Relaxed crystal structures

NiAsO3 (P-31m), relaxed in r2SCAN:
{"group": "P-31m", "cell": {"a": 4.971, "c": 5.833}, "sites": [["Ni", "2c", "1/3", "2/3", 0], ["As", "2e", 0, 0, 0.2887], ["O", "6k", 0.3267, 0, 0.2021]]}

ScCr(BO3)2 (R-3), relaxed in r2SCAN:
{"group": "R-3", "cell": {"a": 4.667, "c": 14.834}, "sites": [["Sc", "3a", 0, 0, 0], ["Cr", "3b", 0, 0, 0.5], ["B", "6c", 0, 0, 0.2446], ["O", "18f", 0.0123, 0.3009, 0.2465]]}
